Relaxed structures from a DFT study of these cases:
- tricarbonyl(1,3-cyclohexadiene)ruthenium adsorbed on AlN(0001), with NH2 on three in four of the top Al atoms and NH3 on the rest
- the reaction Ru(chd)(CO)3 → Ru(chd)(CO)2* + CO (Ru(chd)(CO)3 = tricarbonyl(1,3-cyclohexadiene)ruthenium) on AlN(0001), with NH2 on three in four of the top Al atoms and NH3 on the rest
- the reaction N-H* + Ru(chd)(CO)3 → N-Ru(CO)3(chd·H)* (with further changes of bonds; Ru(chd)(CO)3 = tricarbonyl(1,3-cyclohexadiene)ruthenium) on AlN(0001), with NH2 on three in four of the top Al atoms and NH3 on the rest

They can include metastable forms and reference structures, such as a clean host or a free molecule. Learned potentials proposed many of the starting structures, and made any amorphous part.

A slab (Al48C9H44N60O3Ru), relaxed in r2SCAN+rVV10 with the first 57 atoms held:
165
Lattice="10.7517 0 0 -5.3759 9.3113 0 0 0 32.5" pbc="T T F"
H 1.787 0.009 6
H -0.886 1.552 6
H 1.786 3.095 6
H 7.163 3.113 6
H 4.49 4.656 6
H 1.787 6.216 6
H 7.163 6.199 6
H -0.885 7.759 6
H 1.787 9.303 6
N 7.169 0.002 7.022
N 4.48 1.552 7.023
N 9.854 1.552 7.022
N 1.793 3.106 7.022
N 7.169 3.103 7.022
N -0.896 4.656 7.023
N 4.478 4.656 7.022
N -3.583 6.209 7.023
N 1.793 6.206 7.022
N -0.897 7.76 7.023
N 4.48 7.759 7.023
N -3.583 9.31 7.023
Al 3.621 0.063 7.587
Al 0.896 1.552 7.617
Al 6.199 1.552 7.587
Al 3.62 3.04 7.587
Al -1.755 3.167 7.587
Al 0.823 4.656 7.587
Al 6.272 4.656 7.617
Al -1.755 6.144 7.587
Al 3.62 6.271 7.587
Al 0.896 7.76 7.617
Al 6.199 7.759 7.587
Al 3.621 9.248 7.587
N 3.584 0 9.482
N 8.96 0 9.482
N 0.896 1.552 9.482
N 6.272 1.552 9.482
N -1.792 3.104 9.482
N 3.584 3.104 9.482
N 0.896 4.656 9.482
N 6.272 4.656 9.482
N -1.792 6.208 9.482
N 3.584 6.208 9.482
N -4.48 7.759 9.482
N 0.896 7.759 9.482
Al 1.792 0 10.07
Al 7.168 0 10.07
Al -0.896 1.552 10.07
Al 4.48 1.552 10.07
Al 1.792 3.104 10.07
Al 7.168 3.104 10.07
Al -0.896 4.656 10.07
Al 4.48 4.656 10.07
Al -3.584 6.208 10.07
Al 1.792 6.208 10.07
Al -0.896 7.759 10.07
Al 4.48 7.759 10.07
N 1.791 0.006 11.947
N -0.89 1.552 11.948
N 7.166 3.109 11.947
N 7.164 6.203 11.948
N -0.89 7.757 11.948
N 1.789 9.305 11.948
N 4.479 1.553 11.956
N 1.789 3.103 11.954
N -0.894 4.657 11.957
N 4.482 4.654 11.954
N 1.792 6.21 11.954
N 4.479 7.757 11.957
Al 8.957 0.005 12.556
Al 0.897 1.554 12.581
Al 6.279 1.552 12.556
Al 3.579 3.107 12.569
Al 8.958 3.1 12.558
Al 0.9 4.658 12.573
Al 6.27 4.656 12.582
Al -1.797 6.212 12.56
Al 3.582 6.202 12.571
Al -4.474 7.761 12.556
Al 0.897 7.757 12.585
Al -1.792 9.305 12.556
N 8.957 0.007 14.433
N 6.28 1.551 14.431
N 8.957 3.099 14.435
N -1.803 6.212 14.439
N -4.472 7.767 14.433
N -1.788 9.301 14.433
N 0.899 1.554 14.461
N 3.576 3.099 14.457
N 0.896 4.663 14.462
N 6.268 4.656 14.461
N 3.59 6.203 14.46
N 0.897 7.755 14.466
Al 4.489 1.543 14.971
Al -0.908 4.656 14.984
Al 4.484 7.77 14.972
Al 1.801 0.006 15.06
Al 7.169 0.002 15.072
Al 9.854 1.552 15.07
Al 1.781 3.105 15.09
Al 7.169 3.103 15.073
Al 4.483 4.643 15.09
Al 1.801 6.214 15.099
Al 7.156 6.209 15.068
Al -0.893 7.751 15.073
N 7.107 0.007 16.933
N 1.877 0.077 16.923
N -0.86 1.507 16.936
N 4.526 1.467 16.909
N 1.648 3.152 16.938
N 7.201 3.159 16.933
N 4.514 4.506 16.935
N -1.007 4.674 16.92
N 1.884 6.305 16.944
N 7.048 6.253 16.927
N -0.878 7.658 16.934
N 4.541 7.85 16.906
H 5.373 0.936 17.19
H 3.663 0.988 17.216
H -0.064 2.088 17.213
H 6.318 3.573 17.236
H -1.893 4.212 17.203
H -0.991 5.658 17.24
H 5.385 7.339 17.222
H 1.815 8.346 17.234
H 4.584 8.85 17.181
H 1.09 0.602 17.29
H 4.579 2.418 17.283
H -0.222 4.158 17.318
H 7.015 5.324 17.335
H 3.698 7.432 17.301
H -0.06 8.105 17.336
H 7.89 0.464 17.386
H 9.102 1.967 17.378
H 7.204 2.254 17.39
H 1.765 4.057 17.373
H 3.663 4.212 17.392
H -2.89 6.667 17.368
H -1.654 8.146 17.369
H -3.594 8.48 17.366
H 2.052 2.443 17.534
H 4.957 5.21 17.509
H 2.593 5.801 17.455
H 1.057 6.386 17.52
H 0.052 0.592 19.293
H 2.572 0.3 19.363
O 4.05 6.294 19.708
O -2.246 5.808 19.826
C 0.581 0.454 20.232
C -3.037 6.535 20.229
C 4.957 6.838 20.16
C 1.988 0.301 20.276
Ru -4.325 7.745 20.969
H 9.583 0.232 21.455
C -0.084 0.279 21.489
H -1.803 9.022 21.596
C -2.851 9.305 21.568
C 0.497 0.917 22.733
H 0.229 1.98 22.744
C 6.302 6.994 22.715
C 2.023 0.746 22.782
H 2.519 1.723 22.825
H 0.031 0.476 23.616
H 2.323 0.212 23.686
O 6.231 6.619 23.796

A slab (Al48C9H44N60O3Ru), relaxed in r2SCAN+rVV10 with the first 57 atoms held:
165
Lattice="10.7517 0 0 -5.3759 9.3113 0 0 0 32.5" pbc="T T F"
H 1.787 0.009 6
H -0.886 1.552 6
H 1.786 3.095 6
H 7.163 3.113 6
H 4.49 4.656 6
H 1.787 6.216 6
H 7.163 6.199 6
H -0.885 7.759 6
H 1.787 9.303 6
N 7.169 0.002 7.022
N 4.48 1.552 7.023
N 9.854 1.552 7.022
N 1.793 3.106 7.022
N 7.169 3.103 7.022
N -0.896 4.656 7.023
N 4.478 4.656 7.022
N -3.583 6.209 7.023
N 1.793 6.206 7.022
N -0.897 7.76 7.023
N 4.48 7.759 7.023
N -3.583 9.31 7.023
Al 3.621 0.063 7.587
Al 0.896 1.552 7.617
Al 6.199 1.552 7.587
Al 3.62 3.04 7.587
Al -1.755 3.167 7.587
Al 0.823 4.656 7.587
Al 6.272 4.656 7.617
Al -1.755 6.144 7.587
Al 3.62 6.271 7.587
Al 0.896 7.76 7.617
Al 6.199 7.759 7.587
Al 3.621 9.248 7.587
N 3.584 0 9.482
N 8.96 0 9.482
N 0.896 1.552 9.482
N 6.272 1.552 9.482
N -1.792 3.104 9.482
N 3.584 3.104 9.482
N 0.896 4.656 9.482
N 6.272 4.656 9.482
N -1.792 6.208 9.482
N 3.584 6.208 9.482
N -4.48 7.759 9.482
N 0.896 7.759 9.482
Al 1.792 0 10.07
Al 7.168 0 10.07
Al -0.896 1.552 10.07
Al 4.48 1.552 10.07
Al 1.792 3.104 10.07
Al 7.168 3.104 10.07
Al -0.896 4.656 10.07
Al 4.48 4.656 10.07
Al -3.584 6.208 10.07
Al 1.792 6.208 10.07
Al -0.896 7.759 10.07
Al 4.48 7.759 10.07
N 1.793 0.006 11.945
N 1.789 3.1 11.948
N 4.483 4.655 11.947
N 7.166 6.205 11.945
N -0.885 7.758 11.947
N 9.859 1.543 11.955
N 4.481 1.554 11.962
N 7.164 3.106 11.951
N -0.898 4.653 11.951
N 1.79 6.215 11.956
N 4.478 7.764 11.959
N 1.79 9.309 11.952
Al 8.948 0.001 12.58
Al 0.897 1.552 12.583
Al 6.28 1.55 12.57
Al 3.578 3.111 12.566
Al 8.958 3.094 12.559
Al 0.897 4.653 12.554
Al 6.271 4.657 12.579
Al -1.793 6.212 12.554
Al 3.588 6.204 12.559
Al -4.473 7.763 12.554
Al 0.898 7.768 12.589
Al -1.793 9.302 12.556
N 8.964 3.088 14.433
N 0.891 4.657 14.431
N -1.789 6.214 14.429
N 3.594 6.202 14.438
N -4.47 7.767 14.427
N -1.787 9.294 14.431
N 6.282 1.545 14.459
N 0.9 1.551 14.461
N 3.573 3.108 14.453
N 6.269 4.661 14.454
N 0.907 7.776 14.481
N 3.557 9.303 14.48
Al 4.478 1.545 14.958
Al -0.905 4.652 14.967
Al 1.799 6.205 15.028
Al 4.492 7.751 14.983
Al 1.803 0.002 15.067
Al 7.158 0.012 15.133
Al 9.86 1.542 15.082
Al 1.775 3.109 15.092
Al 7.177 3.113 15.079
Al 4.484 4.646 15.088
Al -3.58 6.212 15.06
Al -0.89 7.755 15.083
N 1.917 0.083 16.923
O 7.095 0.237 16.94
N 9.921 1.378 16.914
N 4.405 1.501 16.872
N 1.623 3.113 16.938
N 7.251 3.27 16.908
N -0.972 4.646 16.899
N 4.516 4.638 16.926
N 1.929 6.17 16.871
N 7.119 6.27 16.919
N -0.808 7.652 16.931
N 4.67 7.786 16.904
H 3.516 1.017 17.142
H 2.764 5.629 17.106
H 5.564 7.296 17.139
H 4.401 2.449 17.239
H -1.875 4.183 17.156
H -0.962 5.621 17.239
H 4.72 8.787 17.175
H 1.068 0.493 17.303
H 5.197 1.03 17.302
H 6.352 3.58 17.269
H -0.177 4.103 17.257
H 7.155 5.325 17.294
H -2.807 6.711 17.312
H 0.118 7.751 17.326
H 9.061 1.356 17.443
H -0.21 2.043 17.36
H 1.874 2.266 17.434
H 5.169 5.209 17.445
H 1.154 5.79 17.398
H 3.92 7.356 17.428
H -3.385 8.504 17.399
H 7.476 2.46 17.472
H 1.994 3.883 17.472
H -1.408 8.231 17.504
H 3.922 4.171 17.592
H 2.137 7.394 17.904
C 7.197 0.098 18.256
N 2.177 8.187 18.616
H -1.355 2.664 19.051
O 4.321 2.96 19.549
C 5.299 2.33 19.558
H 2.226 8 19.604
Ru 6.892 1.415 19.939
C 8.871 2.384 19.953
H 9.59 0.364 20.063
H 7.683 4.207 20.092
C 8.984 1.097 20.592
C 7.939 3.258 20.552
C 6.057 0.078 20.957
C 7.259 2.731 21.695
O 0.204 8.631 21.687
C 9.092 1.054 22.104
H 6.425 3.316 22.072
H 8.963 0.025 22.45
H -0.651 1.357 22.409
C 8.041 1.973 22.748
H 7.346 1.394 23.358
H 8.522 2.689 23.426

A slab (Al48C9H44N60O3Ru), relaxed in r2SCAN+rVV10 with the first 57 atoms held:
165
Lattice="10.7517 0 0 -5.3759 9.3113 0 0 0 32.5" pbc="T T F"
H 1.787 0.009 6
H -0.886 1.552 6
H 1.786 3.095 6
H 7.163 3.113 6
H 4.49 4.656 6
H 1.787 6.216 6
H 7.163 6.199 6
H -0.885 7.759 6
H 1.787 9.303 6
N 7.169 0.002 7.022
N 4.48 1.552 7.023
N 9.854 1.552 7.022
N 1.793 3.106 7.022
N 7.169 3.103 7.022
N -0.896 4.656 7.023
N 4.478 4.656 7.022
N -3.583 6.209 7.023
N 1.793 6.206 7.022
N -0.897 7.76 7.023
N 4.48 7.759 7.023
N -3.583 9.31 7.023
Al 3.621 0.063 7.587
Al 0.896 1.552 7.617
Al 6.199 1.552 7.587
Al 3.62 3.04 7.587
Al -1.755 3.167 7.587
Al 0.823 4.656 7.587
Al 6.272 4.656 7.617
Al -1.755 6.144 7.587
Al 3.62 6.271 7.587
Al 0.896 7.76 7.617
Al 6.199 7.759 7.587
Al 3.621 9.248 7.587
N 3.584 0 9.482
N 8.96 0 9.482
N 0.896 1.552 9.482
N 6.272 1.552 9.482
N -1.792 3.104 9.482
N 3.584 3.104 9.482
N 0.896 4.656 9.482
N 6.272 4.656 9.482
N -1.792 6.208 9.482
N 3.584 6.208 9.482
N -4.48 7.759 9.482
N 0.896 7.759 9.482
Al 1.792 0 10.07
Al 7.168 0 10.07
Al -0.896 1.552 10.07
Al 4.48 1.552 10.07
Al 1.792 3.104 10.07
Al 7.168 3.104 10.07
Al -0.896 4.656 10.07
Al 4.48 4.656 10.07
Al -3.584 6.208 10.07
Al 1.792 6.208 10.07
Al -0.896 7.759 10.07
Al 4.48 7.759 10.07
N 1.79 0.007 11.946
N 7.162 6.204 11.945
N -0.889 7.757 11.946
N -0.892 1.549 11.952
N 4.48 1.554 11.957
N 1.786 3.103 11.952
N 7.169 3.109 11.951
N -0.894 4.654 11.957
N 4.483 4.652 11.951
N 1.794 6.212 11.95
N 4.478 7.759 11.958
N 1.788 9.31 11.951
Al 8.954 0.003 12.568
Al 0.895 1.553 12.584
Al 6.278 1.556 12.565
Al 3.575 3.107 12.566
Al 8.961 3.096 12.568
Al 0.903 4.661 12.567
Al 6.271 4.655 12.582
Al -1.798 6.21 12.551
Al 3.585 6.199 12.567
Al -4.473 7.763 12.555
Al 0.899 7.759 12.58
Al -1.793 9.305 12.552
N 6.275 1.565 14.448
N -1.805 6.209 14.425
N -4.469 7.769 14.431
N -1.79 9.3 14.427
N 0.896 1.552 14.464
N -1.782 3.094 14.452
N 3.564 3.1 14.45
N 0.902 4.675 14.452
N 6.27 4.655 14.46
N 3.597 6.194 14.452
N 0.899 7.758 14.457
N 3.572 9.308 14.452
Al 4.475 1.546 14.966
Al -0.899 4.663 14.971
Al 4.489 7.758 14.971
Al 1.802 0.005 15.067
Al 7.153 0.005 15.085
Al 9.857 1.537 15.094
Al 1.768 3.111 15.085
Al 7.179 3.113 15.089
Al 4.486 4.633 15.084
Al 1.81 6.225 15.087
Al 7.16 6.213 15.064
Al -0.896 7.747 15.051
N 6.995 0.05 16.93
N 1.881 0.084 16.935
N 9.898 1.383 16.938
N 4.427 1.478 16.899
N 1.581 3.156 16.925
N 7.292 3.219 16.93
N 4.537 4.449 16.924
N -0.937 4.744 16.903
N 7.047 6.232 16.928
N 1.943 6.365 16.932
N -0.859 7.635 16.91
N 4.577 7.75 16.904
H 1.033 0.555 17.249
H 5.22 0.904 17.215
H 3.527 1.031 17.175
H -1.834 4.349 17.215
H 7.065 5.262 17.24
H -0.872 5.748 17.176
H 5.413 7.194 17.18
H -0.042 8.159 17.225
H 4.68 8.726 17.214
H 4.513 2.432 17.261
H -0.158 4.19 17.269
H 3.709 7.349 17.269
H 7.207 0.905 17.42
H 7.944 2.642 17.439
H 1.805 4.011 17.413
H 3.69 4.2 17.413
H 2.572 5.737 17.414
H -2.908 6.648 17.396
H -1.639 8.104 17.355
H -3.549 8.486 17.381
H 1.99 8.567 17.437
H 9.07 1.13 17.457
H -0.327 2.078 17.452
H 1.887 2.38 17.496
H 6.434 3.32 17.456
H 5.063 5.095 17.498
H 1.111 6.487 17.494
H -1.584 9.173 19.237
H 0.698 8.182 19.385
O 7.649 1.69 19.817
O 3.205 3.519 19.756
H -0.432 7.003 20.006
C 0.01 7.986 20.21
C -1.086 9.029 20.191
C 6.63 1.688 20.346
C 3.882 2.784 20.322
H 2.429 0.169 21.303
Ru 4.977 1.544 21.282
H 1.827 8.134 21.396
C -1.891 9.24 21.353
C 0.756 7.989 21.552
H 0.646 7.022 22.055
C 0.231 9.078 22.465
C -1.185 9.272 22.58
C 5.32 2.805 22.677
H 0.813 9.253 23.364
H 3.698 0.217 23.509
O 5.547 3.54 23.527

A slab (Al48C9H44N60O3Ru), relaxed in r2SCAN+rVV10 with the first 57 atoms held:
165
Lattice="10.7517 0 0 -5.3759 9.3113 0 0 0 32.5" pbc="T T F"
H 1.787 0.009 6
H -0.886 1.552 6
H 1.786 3.095 6
H 7.163 3.113 6
H 4.49 4.656 6
H 1.787 6.216 6
H 7.163 6.199 6
H -0.885 7.759 6
H 1.787 9.303 6
N 7.169 0.002 7.022
N 4.48 1.552 7.023
N 9.854 1.552 7.022
N 1.793 3.106 7.022
N 7.169 3.103 7.022
N -0.896 4.656 7.023
N 4.478 4.656 7.022
N -3.583 6.209 7.023
N 1.793 6.206 7.022
N -0.897 7.76 7.023
N 4.48 7.759 7.023
N -3.583 9.31 7.023
Al 3.621 0.063 7.587
Al 0.896 1.552 7.617
Al 6.199 1.552 7.587
Al 3.62 3.04 7.587
Al -1.755 3.167 7.587
Al 0.823 4.656 7.587
Al 6.272 4.656 7.617
Al -1.755 6.144 7.587
Al 3.62 6.271 7.587
Al 0.896 7.76 7.617
Al 6.199 7.759 7.587
Al 3.621 9.248 7.587
N 3.584 0 9.482
N 8.96 0 9.482
N 0.896 1.552 9.482
N 6.272 1.552 9.482
N -1.792 3.104 9.482
N 3.584 3.104 9.482
N 0.896 4.656 9.482
N 6.272 4.656 9.482
N -1.792 6.208 9.482
N 3.584 6.208 9.482
N -4.48 7.759 9.482
N 0.896 7.759 9.482
Al 1.792 0 10.07
Al 7.168 0 10.07
Al -0.896 1.552 10.07
Al 4.48 1.552 10.07
Al 1.792 3.104 10.07
Al 7.168 3.104 10.07
Al -0.896 4.656 10.07
Al 4.48 4.656 10.07
Al -3.584 6.208 10.07
Al 1.792 6.208 10.07
Al -0.896 7.759 10.07
Al 4.48 7.759 10.07
N 7.171 3.109 11.949
N 7.163 6.201 11.942
N -0.889 7.76 11.942
N 1.792 9.31 11.95
N 1.785 0.01 11.95
N -0.889 1.55 11.956
N 4.48 1.559 11.96
N 1.787 3.101 11.951
N 4.482 4.647 11.953
N -0.892 4.654 11.96
N 1.791 6.209 11.952
N 4.475 7.758 11.954
Al -1.798 6.213 12.549
Al -4.478 7.756 12.547
Al -1.794 9.307 12.542
Al 8.958 0.003 12.57
Al 0.896 1.562 12.594
Al 6.282 1.556 12.562
Al 3.569 3.108 12.575
Al 8.96 3.097 12.569
Al 0.905 4.655 12.572
Al 6.272 4.652 12.582
Al 3.584 6.198 12.564
Al 0.899 7.761 12.578
N 6.281 1.562 14.441
N -1.8 6.217 14.42
N 3.594 6.188 14.44
N -4.477 7.756 14.416
N -1.794 9.307 14.411
N 0.903 1.572 14.49
N -1.783 3.096 14.452
N 3.549 3.097 14.473
N 6.272 4.65 14.459
N 0.909 4.653 14.463
N 0.899 7.764 14.453
N 3.584 9.31 14.457
Al 4.482 1.541 14.952
Al -0.898 4.667 14.962
Al 4.488 7.748 14.978
Al -0.898 7.762 15.05
Al -3.576 9.3 15.033
Al 7.162 0.003 15.086
Al 9.857 1.544 15.099
Al 1.777 3.116 15.132
Al 7.178 3.111 15.094
Al 4.488 4.635 15.085
Al 1.806 6.222 15.08
Al 7.164 6.209 15.066
N 7.039 0.059 16.932
N 9.918 1.415 16.942
N 4.508 1.485 16.87
N 7.307 3.186 16.931
N 4.538 4.412 16.914
N -0.914 4.816 16.869
N 7.043 6.187 16.921
N 1.903 6.382 16.911
N 4.493 7.648 16.908
N -0.878 7.694 16.897
N -3.615 9.295 16.885
O 1.672 3.264 16.951
H 0.834 0.378 17.094
H -0.909 5.842 17.087
H 3.685 0.991 17.209
H 5.347 0.958 17.16
H 4.535 2.454 17.224
H -1.773 4.411 17.249
H 7.081 5.209 17.209
H 5.323 7.093 17.194
H 3.597 7.186 17.176
H 1.053 6.727 17.343
H -0.093 8.225 17.266
H -3.641 8.37 17.297
H 4.548 8.576 17.325
H 7.252 0.925 17.405
H 9.103 1.077 17.433
H 8.043 2.687 17.408
H -0.113 4.412 17.351
H 3.666 4.396 17.423
H 5.168 5.012 17.431
H -1.682 8.037 17.405
H -0.353 2.074 17.539
H 6.49 3.256 17.521
H 2.122 5.556 17.455
H -2.971 6.613 17.469
H 1.989 8.583 17.478
H 2.154 1.154 18.046
C 1.77 3.175 18.275
N 2.162 1.981 18.691
H 3.929 5.768 19.026
C -0.218 5.387 19.595
O -1.221 5.968 19.631
H 2.219 1.846 19.686
Ru 1.423 4.527 19.942
C 3.395 5.518 19.932
H 2.189 7.333 19.99
H 4.135 3.511 20.124
C 2.447 6.402 20.485
C 3.514 4.257 20.619
C 0.631 3.191 20.991
C 1.76 5.908 21.642
O 0.183 2.44 21.746
H 0.917 6.498 21.989
C 3.604 4.267 22.133
H 4.61 4.58 22.439
H 3.471 3.251 22.512
C 2.545 5.207 22.731
H 1.852 4.652 23.366
H 3.019 5.957 23.376

A slab (Al48C9H44N60O3Ru), relaxed in r2SCAN+rVV10 with the first 57 atoms held:
165
Lattice="10.7517 0 0 -5.3759 9.3113 0 0 0 32.5" pbc="T T F"
H 1.787 0.009 6
H -0.886 1.552 6
H 1.786 3.095 6
H 7.163 3.113 6
H 4.49 4.656 6
H 1.787 6.216 6
H 7.163 6.199 6
H -0.885 7.759 6
H 1.787 9.303 6
N 7.169 0.002 7.022
N 4.48 1.552 7.023
N 9.854 1.552 7.022
N 1.793 3.106 7.022
N 7.169 3.103 7.022
N -0.896 4.656 7.023
N 4.478 4.656 7.022
N -3.583 6.209 7.023
N 1.793 6.206 7.022
N -0.897 7.76 7.023
N 4.48 7.759 7.023
N -3.583 9.31 7.023
Al 3.621 0.063 7.587
Al 0.896 1.552 7.617
Al 6.199 1.552 7.587
Al 3.62 3.04 7.587
Al -1.755 3.167 7.587
Al 0.823 4.656 7.587
Al 6.272 4.656 7.617
Al -1.755 6.144 7.587
Al 3.62 6.271 7.587
Al 0.896 7.76 7.617
Al 6.199 7.759 7.587
Al 3.621 9.248 7.587
N 3.584 0 9.482
N 8.96 0 9.482
N 0.896 1.552 9.482
N 6.272 1.552 9.482
N -1.792 3.104 9.482
N 3.584 3.104 9.482
N 0.896 4.656 9.482
N 6.272 4.656 9.482
N -1.792 6.208 9.482
N 3.584 6.208 9.482
N -4.48 7.759 9.482
N 0.896 7.759 9.482
Al 1.792 0 10.07
Al 7.168 0 10.07
Al -0.896 1.552 10.07
Al 4.48 1.552 10.07
Al 1.792 3.104 10.07
Al 7.168 3.104 10.07
Al -0.896 4.656 10.07
Al 4.48 4.656 10.07
Al -3.584 6.208 10.07
Al 1.792 6.208 10.07
Al -0.896 7.759 10.07
Al 4.48 7.759 10.07
N 1.791 0.007 11.946
N 7.163 6.203 11.946
N -0.889 7.757 11.946
N -0.892 1.549 11.951
N 4.48 1.554 11.958
N 1.787 3.103 11.951
N 7.169 3.108 11.951
N -0.894 4.654 11.958
N 4.483 4.651 11.951
N 1.794 6.213 11.951
N 4.478 7.759 11.958
N 1.787 9.31 11.951
Al 8.953 0.004 12.566
Al 0.895 1.554 12.583
Al 6.277 1.556 12.566
Al 3.576 3.107 12.567
Al 8.961 3.097 12.567
Al 0.903 4.661 12.568
Al 6.271 4.654 12.58
Al -1.797 6.211 12.553
Al 3.585 6.199 12.566
Al -4.474 7.763 12.552
Al 0.897 7.759 12.582
Al -1.792 9.304 12.554
N 6.274 1.565 14.45
N -1.803 6.211 14.428
N -4.471 7.768 14.427
N -1.79 9.299 14.43
N 3.571 9.309 14.45
N 0.896 1.554 14.462
N -1.782 3.095 14.45
N 3.565 3.099 14.452
N 0.903 4.675 14.453
N 6.271 4.654 14.458
N 3.597 6.193 14.451
N 0.897 7.759 14.461
Al 4.474 1.545 14.971
Al -0.898 4.663 14.971
Al 4.487 7.759 14.965
Al 1.8 0.004 15.064
Al 7.153 0.006 15.087
Al 9.857 1.538 15.091
Al 1.769 3.111 15.088
Al 7.18 3.113 15.086
Al 4.486 4.631 15.082
Al 1.809 6.225 15.086
Al 7.16 6.213 15.056
Al -0.896 7.749 15.065
N 6.997 0.048 16.929
N 1.875 0.084 16.929
N 9.893 1.384 16.932
N 4.425 1.466 16.904
N 1.587 3.151 16.928
N 7.3 3.22 16.931
N 4.54 4.448 16.926
N -0.935 4.74 16.904
N 7.053 6.232 16.92
N 1.952 6.363 16.93
N -0.859 7.636 16.929
N 4.576 7.749 16.897
H 1.021 0.542 17.246
H 5.22 0.887 17.208
H 3.527 1.018 17.182
H -1.832 4.342 17.214
H 7.067 5.26 17.23
H -0.87 5.742 17.182
H 5.415 7.194 17.163
H -0.029 8.136 17.246
H 4.679 8.723 17.209
H 4.514 2.414 17.278
H -0.156 4.184 17.268
H 3.708 7.346 17.265
H 7.202 0.896 17.435
H 7.948 2.621 17.421
H 6.435 3.305 17.449
H 1.798 4 17.432
H 3.685 4.196 17.402
H 2.578 5.721 17.395
H -2.884 6.638 17.367
H -1.62 8.117 17.394
H -3.528 8.488 17.38
H 1.967 8.562 17.446
H 9.078 1.096 17.452
H -0.332 2.068 17.46
H 1.878 2.365 17.494
H 5.035 5.126 17.49
H 1.126 6.476 17.502
H 6.242 6.947 19.264
H 5.989 4.491 19.439
O 3.314 9.286 19.719
O 2.685 4.583 19.772
H 7.547 4.91 20.107
C 6.096 6.473 20.229
C 6.467 5.007 20.274
C 3.205 5.444 20.326
C 3.621 8.345 20.3
Ru 4.15 6.791 21.282
H -4.149 8.326 21.332
H 5.402 3.515 21.445
C 6.29 7.29 21.387
C 6.06 4.37 21.61
H 6.94 3.982 22.137
C 5.36 5.376 22.501
C 5.892 6.703 22.612
C 2.86 7.124 22.654
H 4.905 4.966 23.397
O 2.101 7.294 23.496
H 5.896 7.267 23.537
